Relaxed point defects in InLiSeS15Mg14 (Cm)

Each is one defect in a periodic cell, named by the atoms that it adds and removes. Nearby atoms may have rearranged, and its site needn't be the most stable one. Unless it was free, the lattice is the bulk crystal's, which may come from another functional.

S in place of one Li atom (In4Li3Mg56S61Se4, charge -1), loosely relaxed in r2SCAN:
128
Lattice="8.0376 -8.0418 0.0047 8.0376 8.0418 0.0047 0.0135 0 22.6665" pbc="T T T"
In 0.044 -0.027 0.018
In 7.934 -0.026 0.02
In 12.024 -3.598 0.333
Se 6.112 -4.014 1.443
Se 2.172 0.007 1.414
S 5.993 0.006 1.502
Se 10.107 0.004 1.465
S 14.077 0.009 1.493
S 10.024 4.03 1.467
S 9.969 -3.946 1.616
Se 6.165 4.09 1.583
Mg 2.028 -2.023 2.898
Mg 6.024 -1.932 2.917
Mg 6.038 1.924 2.944
Mg 2.021 2.016 2.927
Mg 14.08 1.974 2.93
Mg 10.052 2.08 2.924
Mg 10 -1.984 3.04
Mg 14.119 -1.879 3.031
S 12.065 1.999 4.35
S 8.043 -6.022 4.36
S 4.023 -2.011 4.357
S 7.994 -2.002 4.413
S 12.065 -1.977 4.388
S 4.026 1.993 4.365
S 8.056 2.026 4.365
S 8.094 6.047 4.399
Mg 4.035 -4.025 5.735
Mg 4.038 4.015 5.736
Mg 8.029 -4.029 5.767
Mg 0.034 0.02 5.765
Mg 4.017 -0.013 5.756
Mg 8.041 0.022 5.769
Mg 12.055 0.022 5.785
Mg 8.049 4.024 5.763
S 6.025 -4.039 7.178
S 10.059 -4.035 7.156
S 2.024 -0.007 7.188
S 6.029 -0.007 7.173
S 10.046 -0.006 7.185
S 14.082 -0.006 7.172
S 6.036 4.01 7.167
S 10.066 4.006 7.169
Mg 6.035 -2.023 8.566
Mg 10.052 -2.031 8.564
Mg 2.021 2.007 8.569
Mg 6.032 1.999 8.569
Mg 10.052 2.004 8.577
Mg 14.074 1.995 8.58
Mg 6.038 6.019 8.562
Mg 10.055 6.012 8.571
S 8.047 -6.055 9.977
S 4.026 -2.032 9.971
S 8.045 -2.036 9.973
S 12.063 -2.039 9.968
S 4.026 1.988 9.974
S 8.04 1.987 9.977
S 12.062 1.986 9.977
S 8.043 6.005 9.974
Mg 8.045 -4.046 11.384
Mg 4.024 -0.025 11.38
Mg 8.044 -0.027 11.384
Mg 12.062 -0.03 11.373
Mg 4.026 3.994 11.375
Mg 8.041 3.995 11.384
Mg 12.063 3.999 11.378
Mg 8.045 8.014 11.383
S 6.03 -4.056 12.77
S 10.057 -4.062 12.776
S 2.016 -0.034 12.777
S 6.032 -0.036 12.778
S 10.06 -0.037 12.773
S 14.065 -0.037 12.775
S 6.029 3.981 12.775
S 10.055 3.988 12.773
Mg 10.069 -2.052 14.184
Mg 6.032 -2.049 14.189
Mg 2.011 1.972 14.197
Mg 6.035 1.972 14.197
Mg 10.068 1.977 14.183
Mg 14.054 1.975 14.186
Mg 6.019 5.991 14.183
Mg 10.05 5.994 14.193
S 8.02 -6.08 15.564
S 4.022 -2.081 15.574
S 8.056 -2.059 15.551
S 12.062 -2.05 15.595
S 4.023 1.971 15.582
S 8.061 1.961 15.562
S 12.06 1.969 15.598
S 8.027 5.983 15.558
Mg 8.034 -4.064 16.975
Mg 4.024 -0.06 16.98
Mg 8.084 -0.057 16.973
Mg 16.026 -0.053 16.984
Mg 12.063 -0.042 17.019
Mg 4.015 3.976 17.021
Mg 8.046 3.974 16.976
Mg 12.054 3.973 17.039
S 1.972 -0.079 18.295
S 6.069 -0.081 18.305
S 6.05 -4.073 18.391
S 10.009 -4.082 18.375
S 10.063 -0.054 18.411
S 14.05 -0.055 18.429
S 6.061 3.959 18.365
S 10.022 3.962 18.401
Mg 10.058 -2.077 19.843
Mg 6.022 -2.042 19.802
Mg 2.072 1.863 19.822
Mg 5.973 1.878 19.815
Mg 10.022 1.956 19.836
Mg 14.087 1.977 19.837
Mg 6.004 5.948 19.848
Mg 10.034 6.005 19.797
S 4.006 3.057 20.994
S 4.004 -2.054 21.14
S 4.036 0.956 21.126
S 8.074 -6.058 21.214
S 8.033 -2.046 21.222
S 7.995 1.984 21.217
S 12.053 2.037 21.207
S 8.028 5.994 21.223
S 12.049 -1.771 21.276
In 3.999 -3.971 22.635
Li 8.172 -4.045 22.601
Li 8.123 3.999 22.598
Li 12.173 0.159 22.667

S in place of one Li atom (In4Li3Mg56S61Se4, charge +2, atomic moments summing to 0.7 μB), loosely relaxed in r2SCAN:
128
Lattice="8.0376 -8.0418 0.0047 8.0376 8.0418 0.0047 0.0135 0 22.6665" pbc="T T T"
In 12.053 -3.924 0.014
In 8.064 0.017 0.003
In 12.035 3.769 0.207
Se 2.001 -0.203 1.316
S 10.035 -4.051 1.435
Se 6.131 4.033 1.441
Se 6.16 -4.013 1.471
Se 10.176 -0.037 1.459
S 14.046 0.01 1.463
S 9.981 3.921 1.5
S 6.137 0.012 1.568
Mg 10.149 -5.926 2.948
Mg 10.068 -2.103 2.958
Mg 6.079 -1.962 3.013
Mg 14.072 -1.964 2.955
Mg 14.111 1.949 2.98
Mg 6.076 2.002 2.989
Mg 10.059 1.967 3.02
Mg 10.095 5.764 3.064
S 8.127 -6.084 4.282
S 12.076 -2.021 4.342
S 4.053 1.968 4.34
S 12.1 1.982 4.35
S 8.061 6.023 4.322
S 8.083 -2.055 4.366
S 4.052 -2.022 4.358
S 8.062 2.009 4.386
Mg 4.059 -4.055 5.789
Mg 8.07 -4.073 5.77
Mg 0.041 -0.019 5.771
Mg 4.022 -0.017 5.805
Mg 8.063 -0.029 5.788
Mg 12.065 -0.025 5.79
Mg 4.045 4.008 5.767
Mg 8.042 4.02 5.801
S 10.073 -4.045 7.15
S 14.095 -0.011 7.141
S 10.07 4.02 7.149
S 6.065 -4.05 7.152
S 2.019 -0.01 7.172
S 6.043 -0.018 7.155
S 10.063 -0.011 7.17
S 6.036 4.015 7.163
Mg 6.044 -2.03 8.571
Mg 10.055 -2.03 8.574
Mg 2.018 2.004 8.587
Mg 6.036 1.997 8.576
Mg 10.054 2.007 8.576
Mg 14.078 1.988 8.583
Mg 6.035 6.03 8.576
Mg 10.055 6.019 8.59
S 8.043 -6.033 9.974
S 4.032 -2.013 9.962
S 8.047 -2.013 9.965
S 12.063 -2.01 9.967
S 4.028 2.012 9.968
S 8.045 2.013 9.964
S 12.064 2.009 9.964
S 8.041 6.031 9.97
Mg 8.041 -4.018 11.373
Mg 12.062 -4.017 11.377
Mg 4.023 0.001 11.368
Mg 8.045 0.002 11.368
Mg 12.059 0 11.372
Mg 16.076 0 11.382
Mg 8.038 4.021 11.374
Mg 12.062 4.02 11.37
S 6.03 -4.008 12.772
S 10.049 -4.005 12.778
S 2.011 0.016 12.772
S 6.032 0.013 12.768
S 10.052 0.009 12.775
S 14.066 0.011 12.784
S 6.032 4.034 12.779
S 10.051 4.031 12.774
Mg 6.024 -6.015 14.162
Mg 10.041 -6.012 14.167
Mg 2.013 -1.996 14.152
Mg 6.031 -1.994 14.155
Mg 10.049 -1.995 14.172
Mg 14.067 -1.998 14.175
Mg 6.029 2.022 14.162
Mg 10.053 2.02 14.162
S 8.027 -5.994 15.591
S 4.019 -1.991 15.575
S 8.03 -1.975 15.584
S 12.057 -1.992 15.592
S 4.014 2.032 15.576
S 8.041 2.017 15.579
S 12.057 2.039 15.591
S 8.046 6.058 15.586
Mg 4.021 0.022 16.938
Mg 8.041 4.031 16.933
Mg 8.019 -8.007 16.951
Mg 4.007 -3.991 16.954
Mg 8.014 -3.976 16.959
Mg 12.036 -4.005 16.966
Mg 8.038 0.023 16.977
Mg 12.05 0.023 16.96
S 10.011 -3.972 18.389
S 5.996 -3.944 18.424
S 2.014 0.037 18.378
S 5.998 0.037 18.413
S 10.051 0.02 18.399
S 14.054 0.036 18.401
S 6.035 4.027 18.357
S 10.039 4.027 18.404
Mg 6.027 -5.98 19.746
Mg 10.015 -5.985 19.732
Mg 13.984 -2.014 19.72
Mg 9.831 6.064 19.655
Mg 10.013 -1.976 19.794
Mg 6.109 -1.94 19.764
Mg 10.03 2.009 19.789
Mg 6.083 2.055 19.772
S 4.008 2.16 21.118
S 8.027 -5.992 21.183
S 8.011 -2.011 21.243
S 12.032 -1.954 21.195
S 8.049 2.029 21.224
S 12.067 2.012 21.192
S 7.943 5.969 21.169
S 3.792 -2.076 21.317
S 3.742 -0.34 22.488
In 15.838 -0.011 22.463
Li 8.158 -4.017 22.59
Li 12.156 0.004 22.593
Li 8.127 3.998 22.597

S in place of one Mg atom (In4Li4Mg55S61Se4, charge +2), loosely relaxed in r2SCAN:
128
Lattice="8.0376 -8.0418 0.0047 8.0376 8.0418 0.0047 0.0135 0 22.6665" pbc="T T T"
Se 6.123 -4.016 1.441
S 6.031 -0.023 1.446
Se 6.142 4.028 1.448
Se 10.125 -0.077 1.451
S 14.035 0.007 1.459
Se 2.1 0.196 1.474
S 10.049 4.076 1.469
S 10.123 -4.275 1.566
S 10.102 -5.944 2.833
Mg 6.044 -1.961 2.938
Mg 14.075 -1.939 2.942
Mg 6.149 1.923 2.872
Mg 13.98 1.971 2.912
Mg 10.054 2.059 2.91
Mg 10.071 5.949 3.03
Mg 10.038 -2.035 3.065
S 4.044 -2 4.338
S 12.079 -2.007 4.341
S 4.119 1.991 4.289
S 8.068 2.017 4.334
S 12.029 1.996 4.34
S 8.039 6.028 4.326
S 7.913 -6.033 4.358
S 8.024 -2.034 4.363
Mg 8.02 -4.009 5.812
Mg 12.069 -3.983 5.788
Mg 4.005 -0.05 5.802
Mg 8.057 0.007 5.77
Mg 12.044 0.008 5.787
Mg 8.041 4.016 5.772
Mg 12.064 4.007 5.768
Mg 8.041 8.005 5.787
S 10.056 -4.037 7.135
S 2.004 0.007 7.15
S 6.03 0.015 7.13
S 14.065 0.001 7.146
S 6.03 4.008 7.141
S 10.052 4.026 7.141
S 6.015 -4.029 7.163
S 10.045 -0.008 7.162
Mg 10.05 -6.031 8.596
Mg 6.026 -2.003 8.577
Mg 10.048 -2.02 8.582
Mg 14.065 -2.013 8.581
Mg 6.031 2.008 8.588
Mg 10.048 2.015 8.576
Mg 14.064 2.002 8.595
Mg 10.047 6.025 8.583
S 8.038 -6.031 9.966
S 4.018 -2.005 9.958
S 8.036 -2.012 9.956
S 12.057 -2.015 9.962
S 4.021 2.01 9.965
S 8.04 2.01 9.961
S 12.052 2.009 9.966
S 8.035 6.031 9.958
Mg 8.036 -4.019 11.381
Mg 12.058 -4.021 11.387
Mg 4.018 0 11.384
Mg 8.04 -0.001 11.378
Mg 12.053 -0.001 11.38
Mg 16.073 -0.001 11.387
Mg 8.038 4.02 11.378
Mg 12.055 4.022 11.379
S 6.025 -4.02 12.773
S 10.046 -4.02 12.78
S 2.007 0.004 12.776
S 6.03 0.003 12.775
S 10.047 0.001 12.779
S 14.061 0.002 12.779
S 6.03 4.021 12.776
S 10.045 4.022 12.777
Mg 10.046 -6.028 14.184
Mg 6.028 -2.01 14.171
Mg 10.052 -2.009 14.178
Mg 14.066 -2.009 14.177
Mg 6.035 2.012 14.177
Mg 10.046 2.012 14.18
Mg 14.058 2.013 14.179
Mg 10.042 6.032 14.175
S 8.029 -6.032 15.593
S 4.015 -2.017 15.58
S 8.039 -2.002 15.584
S 12.061 -2.006 15.595
S 4.025 2.019 15.592
S 8.039 2.011 15.602
S 12.052 2.018 15.601
S 8.033 6.035 15.592
Mg 8.027 -4.012 16.958
Mg 12.068 -4.013 16.981
Mg 4.028 -0.006 16.952
Mg 8.046 -0.004 16.983
Mg 12.057 0.004 16.976
Mg 16.062 0 16.982
Mg 8.047 4.027 16.975
Mg 12.039 4.028 16.989
S 6.026 -4 18.397
S 10.038 -4.011 18.389
S 2.017 -0.009 18.376
S 6.023 -0.02 18.4
S 10.06 0.007 18.415
S 14.054 0.009 18.431
S 6.046 4.032 18.419
S 10.032 4.029 18.434
Mg 10.043 -6.036 19.714
Mg 6.077 1.993 19.74
Mg 2.019 -1.989 19.781
Mg 6.017 -2.015 19.8
Mg 10.032 -2.009 19.765
Mg 14.079 -2.002 19.791
Mg 10.047 2.009 19.802
Mg 14.026 2.045 19.767
S 4.023 1.939 21.147
S 8.044 -5.967 21.167
S 4 -1.963 21.246
S 8.046 -2.046 21.219
S 12.041 -2.009 21.231
S 8.035 2.029 21.232
S 12.053 1.996 21.237
S 8.057 6.056 21.257
Li 8.046 -4.034 22.542
Li 4.267 0.024 22.546
In 4.244 3.955 22.468
In 8.04 -0.014 22.619
Li 12.141 0.001 22.605
In 15.913 0.083 22.554
Li 8.19 4.026 22.598
In 12.056 4.03 22.636

S in place of one Mg atom (In4Li4Mg55S61Se4, charge -2), loosely relaxed in r2SCAN:
128
Lattice="8.0376 -8.0418 0.0047 8.0376 8.0418 0.0047 0.0135 0 22.6665" pbc="T T T"
In 0.021 -0.007 0.048
In 11.925 -4.02 0.053
Se 6.106 -4.058 1.388
S 9.957 -4.039 1.389
S 6.043 -0.052 1.396
Se 2.102 -0.002 1.413
Se 10.161 -0.027 1.403
S 14.023 -0.022 1.433
Se 6.068 3.98 1.441
S 10 4.01 1.427
Mg 10.022 -2.164 2.848
Mg 6.026 -1.995 2.889
Mg 14.062 -1.978 2.909
Mg 5.873 1.891 2.924
Mg 14.117 1.928 2.943
Mg 10.048 2.044 2.882
Mg 10.058 6.014 2.884
S 3.493 1.424 3.571
S 4.036 -2.113 4.318
S 8.032 -2.031 4.308
S 12.027 -1.905 4.309
S 8.059 1.979 4.271
S 12.041 2.003 4.299
S 8.029 5.998 4.318
S 7.962 -6.029 4.365
S 4.711 2.328 5.109
Mg 3.978 0.001 5.586
Mg 8.041 -8.004 5.658
Mg 7.98 -4.071 5.68
Mg 8.034 -0.018 5.689
Mg 12.042 0.061 5.734
Mg 7.982 3.983 5.689
Mg 12.061 3.973 5.729
Mg 12.033 -3.653 5.967
S 6.043 -0.095 7.144
S 2.01 -0.006 7.115
S 10.023 4.008 7.128
S 6 -4.038 7.182
S 9.96 -3.939 7.207
S 10.032 0.016 7.161
S 14.056 -0.003 7.158
S 6.103 4.136 7.294
Mg 5.994 1.976 8.447
Mg 10.045 -6.027 8.478
Mg 10.021 2.025 8.54
Mg 14.064 1.997 8.54
Mg 10.045 6.035 8.499
Mg 6.024 -2.04 8.557
Mg 9.992 -1.956 8.595
Mg 14.105 -1.92 8.641
S 4.006 2.01 9.922
S 8.001 2.005 9.945
S 8.044 -6.032 9.957
S 3.997 -2.017 9.964
S 8.007 -2 10.023
S 12.036 -1.985 9.988
S 12.04 2.011 9.966
S 8.085 6.063 10.011
Mg 12.05 -4.029 11.332
Mg 4.007 0.009 11.329
Mg 8.027 4.013 11.338
Mg 8.058 -8.012 11.38
Mg 8.035 -4.035 11.363
Mg 8.012 0.026 11.371
Mg 12.041 0.019 11.377
Mg 12.043 4.02 11.358
S 6.018 -4.024 12.771
S 10.049 -4.024 12.771
S 2.024 0.014 12.785
S 6 0.012 12.776
S 10.029 0.01 12.783
S 14.063 0.01 12.776
S 6.017 4.023 12.756
S 10.031 4.015 12.771
Mg 10.052 -6.022 14.19
Mg 6.018 -2.008 14.169
Mg 10.04 -2.011 14.172
Mg 14.06 -2.01 14.169
Mg 6.015 2.022 14.175
Mg 10.038 2.016 14.186
Mg 14.06 2.015 14.187
Mg 10.043 6.031 14.171
S 8.034 -6.034 15.577
S 4.011 -2.015 15.574
S 8.029 -2.006 15.572
S 12.051 -2.017 15.574
S 4.017 2.021 15.587
S 8.026 2.009 15.577
S 12.048 2.018 15.582
S 8.031 6.038 15.568
Mg 8.038 -4.02 16.989
Mg 12.054 -4.017 17.019
Mg 4.014 0 16.988
Mg 8.025 0 17.004
Mg 12.057 -0.002 16.984
Mg 16.07 0 17.011
Mg 8.037 4.026 16.983
Mg 12.047 4.024 17.011
S 6.032 -4.028 18.371
S 10.032 -4.03 18.386
S 2.014 -0.007 18.375
S 6.01 0.005 18.386
S 10.053 0.001 18.367
S 14.049 -0.005 18.382
S 6.043 4.022 18.374
S 10.029 4.024 18.387
Mg 6.019 -2.02 19.801
Mg 10.063 -2.008 19.807
Mg 2.006 1.994 19.83
Mg 6.018 2.024 19.825
Mg 10.037 2.002 19.808
Mg 14.06 2.007 19.818
Mg 6.031 6.022 19.819
Mg 10.027 6.037 19.831
S 8.037 -2.025 21.143
S 8.019 -6.053 21.173
S 4.014 -2.014 21.171
S 12.062 -2.013 21.17
S 4.018 2.012 21.181
S 8.038 2.001 21.188
S 12.041 2.004 21.179
S 8.023 6.013 21.192
Li 8.163 -4.029 22.563
Li 4.091 -0.006 22.603
In 8.054 -0.037 22.65
Li 12.179 -0.018 22.562
Li 8.096 4.013 22.603
In 12.024 4.022 22.665

S in place of one Mg atom (In4Li4Mg55S61Se4, charge -4), loosely relaxed in r2SCAN:
128
Lattice="8.0376 -8.0418 0.0047 8.0376 8.0418 0.0047 0.0135 0 22.6665" pbc="T T T"
In 8.03 -0.098 0.022
In 11.958 -4.031 0.084
Li 4 0.024 0.075
In 8.271 7.773 0.118
Se 6.108 -4.052 1.389
S 9.946 -3.993 1.356
Se 10.208 -0.054 1.356
S 6.051 -0.042 1.427
S 13.986 -0.04 1.436
S 10.02 4.068 1.418
Se 6.086 3.952 1.473
Se 2.224 0.286 1.821
Mg 10.16 2.05 2.811
Mg 10.063 -2.164 2.873
Mg 2.017 -1.969 2.938
Mg 5.999 -1.988 2.911
Mg 14.054 -1.955 2.901
Mg 14.159 1.879 2.909
Mg 5.873 1.885 3.085
S 3.542 1.363 3.522
S 8.215 1.926 4.184
S 8.044 -2.041 4.294
S 12.094 1.995 4.298
S 7.969 -6.037 4.388
S 4.041 -2.099 4.369
S 12.048 -1.979 4.368
S 7.988 5.938 4.361
Mg 4.11 0.143 5.54
Mg 0.029 0.008 5.648
S 5.414 2.361 5.591
Mg 8.001 -4.068 5.673
Mg 8.043 -0.013 5.671
Mg 12.069 0.04 5.721
Mg 7.682 3.852 5.71
Mg 12.01 3.968 5.73
Mg 12.217 -3.739 6.047
S 2.062 0.008 7.089
S 9.943 3.996 7.098
S 5.992 -4.038 7.168
S 10.018 -3.95 7.179
S 6.117 -0.229 7.2
S 10.061 0.015 7.157
S 14.073 0.104 7.177
S 6.142 4.481 7.616
Mg 5.933 2.073 8.12
Mg 10.043 -6.029 8.45
Mg 10.023 6.033 8.44
Mg 6.014 -5.982 8.548
Mg 9.997 2.039 8.511
Mg 6.029 -2.107 8.599
Mg 10.01 -1.961 8.561
Mg 14.102 -1.626 8.846
S 4.026 2.026 9.854
S 7.953 2.021 9.87
S 8.045 -6.001 9.966
S 3.974 -2.027 9.963
S 8.035 -2.018 10.034
S 12.017 2.043 9.98
S 11.977 -1.896 10.076
S 8.156 6.168 10.093
Mg 7.998 4.026 11.246
Mg 4.006 0.038 11.258
Mg 7.984 0.064 11.291
Mg 4.021 4.017 11.26
Mg 8.087 -7.938 11.432
Mg 8.046 -4.022 11.374
Mg 11.986 0.091 11.43
Mg 12.009 4.041 11.367
S 5.989 0.019 12.735
S 6.011 4.03 12.723
S 6.008 -4.017 12.766
S 10.064 -4.026 12.765
S 2.059 0.044 12.797
S 9.96 0.043 12.79
S 14.053 0.036 12.783
S 9.986 4.022 12.759
Mg 6.003 -1.987 14.139
Mg 10.009 -2 14.14
Mg 14.044 -2.012 14.143
Mg 6.001 2.025 14.134
Mg 10.019 6.04 14.149
Mg 10.042 -6.007 14.193
Mg 9.988 2.04 14.182
Mg 14.047 2.03 14.19
S 3.997 -2.02 15.54
S 12.022 -2.023 15.534
S 12.019 2.008 15.545
S 8.019 -6.032 15.574
S 8.005 -2.011 15.555
S 4.009 2 15.554
S 7.986 2.002 15.569
S 8.009 6.037 15.554
Mg 8.006 -4.018 16.997
Mg 12 -4.038 16.97
Mg 3.997 -0.011 16.976
Mg 7.994 -0.007 17.003
Mg 12.015 -0.011 16.957
Mg 16.05 -0.007 17.021
Mg 8.003 4.019 16.984
Mg 12.037 4.012 16.973
S 14.002 -0.014 18.333
S 5.971 3.949 18.295
S 10.03 3.974 18.323
S 10.009 -4.051 18.36
S 5.993 -4.021 18.35
S 2.006 -0.027 18.351
S 5.984 -0.013 18.376
S 10.024 -0.027 18.351
Mg 14.007 -2.079 19.733
Mg 5.974 -2.024 19.821
Mg 10.03 -2.043 19.814
Mg 5.99 2.01 19.845
Mg 10.013 1.987 19.805
Mg 14.063 1.996 19.815
Mg 9.988 5.984 19.797
Mg 9.995 -6.07 19.86
S 7.948 5.745 20.969
S 7.985 -6.116 21.13
S 8.002 -2.07 21.132
S 12.044 -2.042 21.134
S 3.964 -1.982 21.178
S 8.022 1.924 21.177
S 3.991 1.997 21.192
S 12.024 2.025 21.154
Li 8.148 -4.138 22.525
Li 12.233 -0.032 22.532
Li 8.088 3.963 22.577
In 12.035 4.038 22.663

S in place of one Mg atom (In4Li4Mg55S61Se4, charge +1, atomic moments summing to 0.7 μB), relaxed in r2SCAN:
128
Lattice="8.0376 -8.0418 0.0047 8.0376 8.0418 0.0047 0.0135 0 22.6665" pbc="T T T"
S 10.072 -4.175 1.316
Se 2.088 0.136 1.291
Se 6.123 -4.026 1.458
Se 10.121 -0.076 1.459
S 6.012 -0.001 1.468
S 14.015 0.011 1.468
Se 6.137 4.01 1.458
S 10.043 4.092 1.472
S 2.199 2.124 2.479
Mg 6.038 -1.955 2.946
Mg 14.068 -1.95 2.945
Mg 10.062 2.069 2.916
Mg 10.034 -2.092 3.024
Mg 6.083 1.935 2.965
Mg 14.057 1.96 2.979
Mg 10.064 6.009 3.006
S 4.033 -1.984 4.344
S 12.062 -2.022 4.341
S 8.085 2.015 4.343
S 12.037 1.997 4.342
S 8.04 6.033 4.33
S 7.933 -6.05 4.432
S 8.031 -2.048 4.358
S 4.17 1.995 4.449
Mg 4.029 -4.027 5.752
Mg 8.025 -4.049 5.801
Mg 4.018 -0.019 5.821
Mg 8.059 -0.005 5.76
Mg 12.044 -0.001 5.774
Mg 4.041 4.032 5.801
Mg 8.042 4.019 5.767
Mg 8.041 8.029 5.792
S 6.01 -4.019 7.177
S 10.054 -4.018 7.171
S 2.005 -0.013 7.187
S 6.055 -0.009 7.167
S 10.047 -0.007 7.171
S 14.052 -0.015 7.168
S 6.051 4.028 7.179
S 10.055 4.023 7.15
Mg 10.047 -6.031 8.582
Mg 6.032 -2.013 8.587
Mg 10.047 -2.013 8.587
Mg 14.068 -2.008 8.597
Mg 6.039 2.006 8.575
Mg 10.049 2.014 8.569
Mg 14.057 2.002 8.576
Mg 10.048 6.016 8.589
S 8.031 -6.032 9.97
S 4.02 -2.011 9.979
S 8.039 -2.012 9.983
S 12.055 -2.012 9.985
S 4.025 2.009 9.967
S 8.045 2.011 9.974
S 12.051 2.009 9.977
S 8.039 6.03 9.985
Mg 8.036 -4.025 11.38
Mg 4.018 0.002 11.377
Mg 8.039 0.002 11.381
Mg 12.053 0.002 11.382
Mg 16.074 0.004 11.385
Mg 4.019 4.016 11.377
Mg 8.037 4.017 11.382
Mg 12.055 4.018 11.382
S 6.027 -4.022 12.781
S 10.046 -4.025 12.783
S 2.008 0.007 12.779
S 6.027 0.004 12.781
S 10.047 0.002 12.787
S 14.062 0.003 12.787
S 6.027 4.019 12.783
S 10.045 4.021 12.785
Mg 10.047 -6.029 14.187
Mg 6.028 -2.01 14.175
Mg 10.049 -2.013 14.177
Mg 14.065 -2.009 14.181
Mg 6.03 2.011 14.182
Mg 10.047 2.012 14.182
Mg 14.062 2.013 14.187
Mg 10.045 6.036 14.175
S 8.034 -6.031 15.594
S 4.015 -2.013 15.581
S 8.039 -2.005 15.584
S 12.056 -2.012 15.592
S 4.02 2.015 15.593
S 8.039 2.007 15.595
S 12.052 2.02 15.598
S 8.037 6.037 15.588
Mg 8.033 -4.013 16.972
Mg 12.058 -4.017 16.991
Mg 4.028 -0.004 16.967
Mg 8.046 -0.005 16.987
Mg 12.052 0.002 16.973
Mg 16.07 0.002 16.99
Mg 8.051 4.025 16.972
Mg 12.039 4.031 16.993
S 6.024 -3.999 18.387
S 10.035 -4.011 18.401
S 2.02 -0.009 18.384
S 6.028 -0.015 18.396
S 10.059 0.008 18.406
S 14.05 0.008 18.404
S 6.047 4.023 18.392
S 10.032 4.025 18.425
Mg 10.047 -6.038 19.751
Mg 2.015 -1.996 19.795
Mg 6.023 -2.013 19.802
Mg 10.037 -2.001 19.786
Mg 14.075 -2.009 19.769
Mg 6.079 2.002 19.754
Mg 10.045 2.007 19.811
Mg 14.015 2.038 19.762
S 8.012 -5.994 21.143
S 4.044 1.97 21.138
S 4.011 -1.985 21.228
S 8.04 -2.024 21.216
S 12.064 -1.982 21.199
S 8.04 2.025 21.232
S 12.049 2.001 21.232
S 8.032 6.03 21.225
Li 8.004 -4.039 22.508
Li 4.261 0.023 22.527
In 4.21 3.994 22.497
Li 12.135 0.004 22.61
In 15.888 0.052 22.553
Li 8.172 4.025 22.61
In 8.022 -0.004 22.657
In 12.058 4.027 22.663

S in place of one Mg atom (In4Li4Mg55S61Se4, charge -1, atomic moments summing to 0.6 μB), relaxed in r2SCAN:
128
Lattice="8.0376 -8.0418 0.0047 8.0376 8.0418 0.0047 0.0135 0 22.6665" pbc="T T T"
In 11.946 -4.005 0.036
Se 2.092 -0.065 1.348
Se 6.123 -4.046 1.409
S 6.068 -0.05 1.397
Se 10.161 -0.038 1.429
Se 6.103 4.029 1.414
S 10.021 4.01 1.443
S 10.045 -4.119 1.489
S 14.019 0.005 1.453
Mg 5.994 1.935 2.836
Mg 10.031 -2.17 2.87
Mg 6.05 -1.988 2.899
Mg 14.068 -1.958 2.917
Mg 10.061 2.044 2.896
Mg 10.053 5.982 2.922
Mg 6.11 -6.089 2.963
S 3.443 1.161 3.295
S 4.047 -2.08 4.327
S 8.039 -2.023 4.325
S 12.039 -1.91 4.318
S 8.046 2.006 4.285
S 12.06 2.016 4.31
S 8.034 6.02 4.328
S 8.038 -6.026 4.352
S 4.472 2.249 4.806
Mg 8.027 -7.987 5.682
Mg 7.991 -4.07 5.691
Mg 3.961 -0.036 5.682
Mg 8.038 -0.004 5.697
Mg 12.036 0.064 5.744
Mg 8.001 4.008 5.705
Mg 12.065 3.985 5.745
Mg 12.003 -3.698 5.923
S 1.993 0.009 7.135
S 6.021 -0.029 7.126
S 10.024 4.021 7.13
S 6.008 -4.022 7.174
S 9.972 -3.956 7.202
S 10.025 0.022 7.159
S 14.05 0.002 7.155
S 6.04 4.076 7.207
Mg 10.035 -6.017 8.524
Mg 6.014 -2.01 8.545
Mg 6.001 1.995 8.512
Mg 10.024 2.031 8.55
Mg 14.057 2.008 8.549
Mg 10.033 6.038 8.524
Mg 9.994 -1.959 8.594
Mg 14.079 -1.96 8.597
S 4.002 2.016 9.944
S 8.03 -6.027 9.962
S 3.996 -2.004 9.954
S 7.997 -1.989 9.999
S 12.037 -1.994 9.971
S 8.008 2.018 9.954
S 12.038 2.018 9.963
S 8.05 6.048 9.983
Mg 4.001 0.008 11.35
Mg 8.036 -8.025 11.373
Mg 8.023 -4.02 11.365
Mg 12.042 -4.018 11.356
Mg 8.012 0.025 11.379
Mg 12.04 0.015 11.371
Mg 8.023 4.024 11.36
Mg 12.042 4.03 11.36
S 6.011 -4.018 12.773
S 10.035 -4.018 12.773
S 2.005 0.01 12.777
S 6.001 0.013 12.778
S 10.031 0.01 12.778
S 14.054 0.007 12.776
S 6.012 4.027 12.767
S 10.032 4.024 12.774
Mg 10.041 -6.025 14.187
Mg 6.015 -2.005 14.176
Mg 10.035 -2.006 14.179
Mg 14.055 -2.006 14.181
Mg 6.013 2.021 14.183
Mg 10.037 2.018 14.185
Mg 14.054 2.016 14.185
Mg 10.039 6.036 14.18
S 8.027 -6.035 15.582
S 4.008 -2.011 15.583
S 8.025 -2.004 15.581
S 12.046 -2.015 15.583
S 4.009 2.015 15.588
S 8.026 2.009 15.584
S 12.045 2.019 15.588
S 8.028 6.04 15.58
Mg 8.035 -4.02 16.986
Mg 12.05 -4.021 17.011
Mg 4.017 0 16.995
Mg 8.024 0.001 17.007
Mg 12.055 0 16.987
Mg 16.068 0.002 17.014
Mg 8.039 4.026 16.985
Mg 12.045 4.025 17.01
S 6.031 -4.023 18.379
S 10.031 -4.031 18.392
S 2.013 -0.004 18.388
S 6.014 -0.001 18.406
S 10.051 0 18.38
S 14.048 -0.003 18.399
S 6.039 4.018 18.379
S 10.03 4.026 18.403
Mg 6.035 -2.027 19.813
Mg 10.06 -2.011 19.799
Mg 14.057 -2.026 19.815
Mg 2.012 1.998 19.822
Mg 6.026 2.024 19.821
Mg 10.048 2.003 19.806
Mg 14.058 2.018 19.81
Mg 10.04 6.042 19.828
S 8.022 -6.025 21.184
S 8.054 -2.057 21.178
S 4.023 -2.009 21.189
S 12.055 -1.999 21.186
S 4.023 2.021 21.189
S 8.048 2.001 21.195
S 12.05 2.006 21.199
S 8.022 6.022 21.198
Li 8.219 -4.05 22.64
Li 4.151 0.019 22.571
In 8.082 -0.042 22.628
Li 12.167 -0.007 22.577
Li 8.137 4.014 22.589
In 16.026 0.014 22.667
In 12.048 4.025 22.67
